Relaxed structures from a DFT study of CH2CHCH adsorbed on Cu(111)

They can include metastable forms and reference structures, such as a clean host or a free molecule. Learned potentials proposed many of the starting structures, and made any amorphous part.

A slab (C3Cu64H4), relaxed in rev-vdW-DF2 with the first 32 atoms held:
71
Lattice="10.2041 0 0 -5.102 8.837 0 0 0 22.5" pbc="T T F"
Cu 1.276 0.736 6
Cu 3.826 0.736 6
Cu 6.378 0.736 6
Cu 8.929 0.736 6
Cu 0 2.946 6
Cu 2.551 2.946 6
Cu 5.102 2.946 6
Cu 7.653 2.946 6
Cu -1.276 5.155 6
Cu 1.275 5.155 6
Cu 3.826 5.155 6
Cu 6.378 5.155 6
Cu -2.551 7.364 6
Cu 0 7.364 6
Cu 2.551 7.364 6
Cu 5.102 7.364 6
Cu 0 0 8.083
Cu 2.551 0 8.083
Cu 5.102 0 8.083
Cu 7.653 0 8.083
Cu -1.276 2.209 8.083
Cu 1.275 2.209 8.083
Cu 3.826 2.209 8.083
Cu 6.378 2.209 8.083
Cu -2.551 4.418 8.083
Cu 0 4.418 8.083
Cu 2.551 4.418 8.083
Cu 5.102 4.418 8.083
Cu -3.827 6.628 8.083
Cu -1.276 6.628 8.083
Cu 1.276 6.628 8.083
Cu 3.826 6.628 8.083
Cu 2.523 1.5 10.134
Cu 3.794 3.704 10.138
Cu -2.586 5.901 10.146
Cu -0.028 5.899 10.142
Cu 5.066 5.898 10.135
Cu -3.856 8.114 10.139
Cu -1.307 8.12 10.142
Cu 1.25 8.113 10.147
Cu -0.045 1.481 10.157
Cu 5.091 1.485 10.155
Cu 7.634 1.496 10.177
Cu -1.31 3.693 10.164
Cu 1.226 3.689 10.162
Cu 6.373 3.682 10.18
Cu 2.521 5.932 10.167
Cu 3.793 8.136 10.175
Cu 1.277 0.738 12.177
Cu 6.305 0.732 12.204
Cu 3.778 0.759 12.2
Cu -0.031 2.961 12.239
Cu 2.513 2.971 12.2
Cu 5.047 2.972 12.203
Cu -1.318 5.21 12.187
Cu 1.236 5.181 12.195
Cu 3.781 5.183 12.209
Cu 6.329 5.184 12.212
Cu -2.585 7.383 12.218
Cu -0.066 7.364 12.178
Cu 5.1 7.351 12.181
Cu 8.946 0.717 12.279
Cu 7.589 3.02 12.347
Cu 2.501 7.403 12.276
C 8.73 2.301 13.792
C 7.437 0.153 14.061
H 6.449 0.656 14.168
H -0.706 2.895 14.325
C 8.554 1.025 14.357
H 2.322 8.03 14.593
H 9.291 0.653 15.083

A slab (C3Cu64H4), relaxed in rev-vdW-DF2 with the first 32 atoms held:
71
Lattice="10.2041 0 0 -5.102 8.837 0 0 0 22.5" pbc="T T F"
Cu 1.276 0.736 6
Cu 3.826 0.736 6
Cu 6.378 0.736 6
Cu 8.929 0.736 6
Cu 0 2.946 6
Cu 2.551 2.946 6
Cu 5.102 2.946 6
Cu 7.653 2.946 6
Cu -1.276 5.155 6
Cu 1.275 5.155 6
Cu 3.826 5.155 6
Cu 6.378 5.155 6
Cu -2.551 7.364 6
Cu 0 7.364 6
Cu 2.551 7.364 6
Cu 5.102 7.364 6
Cu 0 0 8.083
Cu 2.551 0 8.083
Cu 5.102 0 8.083
Cu 7.653 0 8.083
Cu -1.276 2.209 8.083
Cu 1.275 2.209 8.083
Cu 3.826 2.209 8.083
Cu 6.378 2.209 8.083
Cu -2.551 4.418 8.083
Cu 0 4.418 8.083
Cu 2.551 4.418 8.083
Cu 5.102 4.418 8.083
Cu -3.827 6.628 8.083
Cu -1.276 6.628 8.083
Cu 1.276 6.628 8.083
Cu 3.826 6.628 8.083
Cu -0.027 1.494 10.143
Cu 2.519 1.501 10.143
Cu 7.626 1.489 10.147
Cu -1.304 3.697 10.149
Cu -2.573 5.908 10.132
Cu -3.856 8.115 10.132
Cu -1.304 8.112 10.128
Cu 5.066 1.501 10.152
Cu 1.256 3.711 10.191
Cu 3.795 3.716 10.158
Cu 6.337 3.689 10.17
Cu -0.01 5.888 10.168
Cu 2.524 5.891 10.166
Cu 5.064 5.9 10.164
Cu 1.256 8.102 10.152
Cu 3.793 8.114 10.154
Cu 1.226 0.749 12.19
Cu 3.791 0.719 12.175
Cu 6.337 0.759 12.196
Cu 8.888 0.764 12.205
Cu 2.531 2.917 12.214
Cu -0.053 2.961 12.202
Cu 7.606 2.959 12.22
Cu -1.322 5.166 12.208
Cu 6.383 5.184 12.187
Cu -2.591 7.383 12.204
Cu -0.07 7.403 12.187
Cu 2.529 7.391 12.236
Cu 5.096 7.411 12.188
Cu 5.04 2.971 12.273
Cu 1.187 5.194 12.346
Cu 3.842 5.207 12.267
C 2.377 5.808 13.797
C 3.535 3.583 14.065
H 2.592 3.004 14.19
H 2.269 6.772 14.334
C 3.382 4.997 14.353
H 4.352 3.077 14.595
H 4.083 5.431 15.08

A slab (C3Cu64H4), relaxed in rev-vdW-DF2 with the first 32 atoms held:
71
Lattice="10.2041 0 0 -5.102 8.837 0 0 0 22.5" pbc="T T F"
Cu 1.276 0.736 6
Cu 3.826 0.736 6
Cu 6.378 0.736 6
Cu 8.929 0.736 6
Cu 0 2.946 6
Cu 2.551 2.946 6
Cu 5.102 2.946 6
Cu 7.653 2.946 6
Cu -1.276 5.155 6
Cu 1.275 5.155 6
Cu 3.826 5.155 6
Cu 6.378 5.155 6
Cu -2.551 7.364 6
Cu 0 7.364 6
Cu 2.551 7.364 6
Cu 5.102 7.364 6
Cu 0 0 8.083
Cu 2.551 0 8.083
Cu 5.102 0 8.083
Cu 7.653 0 8.083
Cu -1.276 2.209 8.083
Cu 1.275 2.209 8.083
Cu 3.826 2.209 8.083
Cu 6.378 2.209 8.083
Cu -2.551 4.418 8.083
Cu 0 4.418 8.083
Cu 2.551 4.418 8.083
Cu 5.102 4.418 8.083
Cu -3.827 6.628 8.083
Cu -1.276 6.628 8.083
Cu 1.276 6.628 8.083
Cu 3.826 6.628 8.083
Cu 7.619 1.495 10.138
Cu -1.313 3.688 10.135
Cu 1.239 3.691 10.146
Cu 3.797 3.689 10.142
Cu -0.031 5.903 10.139
Cu 2.518 5.91 10.142
Cu 5.075 5.903 10.147
Cu 1.245 8.127 10.134
Cu -0.006 1.472 10.181
Cu 2.515 1.483 10.164
Cu 5.051 1.479 10.162
Cu 6.346 3.722 10.168
Cu -2.586 5.926 10.176
Cu -3.848 8.123 10.177
Cu -1.322 8.108 10.156
Cu 3.814 8.112 10.154
Cu 3.793 0.75 12.239
Cu 6.337 0.761 12.2
Cu 8.87 0.763 12.203
Cu -0.05 2.973 12.212
Cu 2.506 2.999 12.188
Cu 5.06 2.969 12.196
Cu 7.605 2.974 12.209
Cu -1.281 5.141 12.182
Cu 1.238 5.173 12.218
Cu 3.757 5.153 12.177
Cu -0.001 7.365 12.177
Cu 2.499 7.386 12.199
Cu 5.025 7.357 12.203
Cu 1.21 0.809 12.349
Cu 6.323 5.194 12.277
Cu -2.535 7.344 12.278
C 2.345 0.079 13.793
C 6.134 6.781 14.06
H 5.151 7.296 14.165
H 3.119 0.667 14.325
C -2.944 7.641 14.356
H 6.109 5.822 14.592
H -2.21 7.261 15.081

A slab (C3Cu64H4), relaxed in rev-vdW-DF2 with the first 32 atoms held:
71
Lattice="10.2041 0 0 -5.102 8.837 0 0 0 22.5" pbc="T T F"
Cu 1.276 0.736 6
Cu 3.826 0.736 6
Cu 6.378 0.736 6
Cu 8.929 0.736 6
Cu 0 2.946 6
Cu 2.551 2.946 6
Cu 5.102 2.946 6
Cu 7.653 2.946 6
Cu -1.276 5.155 6
Cu 1.275 5.155 6
Cu 3.826 5.155 6
Cu 6.378 5.155 6
Cu -2.551 7.364 6
Cu 0 7.364 6
Cu 2.551 7.364 6
Cu 5.102 7.364 6
Cu 0 0 8.083
Cu 2.551 0 8.083
Cu 5.102 0 8.083
Cu 7.653 0 8.083
Cu -1.276 2.209 8.083
Cu 1.275 2.209 8.083
Cu 3.826 2.209 8.083
Cu 6.378 2.209 8.083
Cu -2.551 4.418 8.083
Cu 0 4.418 8.083
Cu 2.551 4.418 8.083
Cu 5.102 4.418 8.083
Cu -3.827 6.628 8.083
Cu -1.276 6.628 8.083
Cu 1.276 6.628 8.083
Cu 3.826 6.628 8.083
Cu 5.078 1.501 10.135
Cu 1.252 3.698 10.147
Cu 6.342 3.699 10.138
Cu -2.588 5.902 10.134
Cu -0.032 5.909 10.142
Cu 2.53 5.912 10.142
Cu -1.301 8.12 10.139
Cu 1.25 8.127 10.146
Cu -0.03 1.478 10.177
Cu 2.504 1.484 10.175
Cu 7.651 1.477 10.181
Cu -1.292 3.686 10.154
Cu 3.776 3.688 10.167
Cu 5.071 5.931 10.162
Cu -3.856 8.136 10.156
Cu 3.8 8.125 10.164
Cu 3.837 0.745 12.181
Cu 6.329 0.764 12.212
Cu -0.032 3.012 12.202
Cu 5.055 2.971 12.209
Cu 7.602 2.981 12.203
Cu -1.32 5.186 12.2
Cu 1.243 5.212 12.178
Cu 3.785 5.177 12.195
Cu 6.336 5.176 12.2
Cu -2.552 7.362 12.176
Cu -0.034 7.385 12.218
Cu 2.482 7.374 12.188
Cu 5.074 7.383 12.239
Cu 1.301 0.731 12.278
Cu 8.832 0.756 12.347
Cu 2.492 2.969 12.278
C 10.025 0.13 13.791
C 1.033 2.324 14.061
H 0.102 2.926 14.17
H 4.794 8.002 14.323
C 0.84 0.919 14.355
H 1.857 2.816 14.594
H 1.535 0.465 15.076

A slab (C3Cu64H4), relaxed in rev-vdW-DF2 with the first 32 atoms held:
71
Lattice="10.2041 0 0 -5.102 8.837 0 0 0 22.5" pbc="T T F"
Cu 1.276 0.736 6
Cu 3.826 0.736 6
Cu 6.378 0.736 6
Cu 8.929 0.736 6
Cu 0 2.946 6
Cu 2.551 2.946 6
Cu 5.102 2.946 6
Cu 7.653 2.946 6
Cu -1.276 5.155 6
Cu 1.275 5.155 6
Cu 3.826 5.155 6
Cu 6.378 5.155 6
Cu -2.551 7.364 6
Cu 0 7.364 6
Cu 2.551 7.364 6
Cu 5.102 7.364 6
Cu 0 0 8.083
Cu 2.551 0 8.083
Cu 5.102 0 8.083
Cu 7.653 0 8.083
Cu -1.276 2.209 8.083
Cu 1.275 2.209 8.083
Cu 3.826 2.209 8.083
Cu 6.378 2.209 8.083
Cu -2.551 4.418 8.083
Cu 0 4.418 8.083
Cu 2.551 4.418 8.083
Cu 5.102 4.418 8.083
Cu -3.827 6.628 8.083
Cu -1.276 6.628 8.083
Cu 1.276 6.628 8.083
Cu 3.826 6.628 8.083
Cu 5.072 1.495 10.134
Cu 7.617 1.495 10.127
Cu 1.247 3.692 10.148
Cu 3.798 3.7 10.149
Cu 2.525 5.904 10.144
Cu 1.244 8.12 10.131
Cu 3.807 8.107 10.141
Cu -0.016 1.472 10.153
Cu 2.51 1.483 10.174
Cu -1.312 3.708 10.155
Cu 6.336 3.717 10.168
Cu -2.594 5.913 10.163
Cu -0.037 5.901 10.155
Cu 5.093 5.909 10.191
Cu -3.839 8.107 10.158
Cu -1.314 8.116 10.162
Cu 3.815 0.788 12.193
Cu 6.335 0.759 12.205
Cu 8.856 0.781 12.172
Cu 7.609 2.931 12.186
Cu -0.036 2.958 12.198
Cu 2.501 2.959 12.219
Cu 5.046 2.962 12.206
Cu -1.307 5.181 12.23
Cu 1.242 5.164 12.209
Cu 3.774 5.167 12.207
Cu -2.52 7.41 12.25
Cu 0.006 7.402 12.187
Cu 2.5 7.378 12.191
Cu 5.027 7.425 12.208
Cu 1.23 0.727 12.292
Cu 6.325 5.119 12.351
C -2.775 5.883 13.795
C -4.114 8.013 14.056
H 5.118 7.481 14.18
H -1.991 5.316 14.334
C -2.967 7.168 14.333
H 0.955 0.125 14.606
H -2.23 7.567 15.045
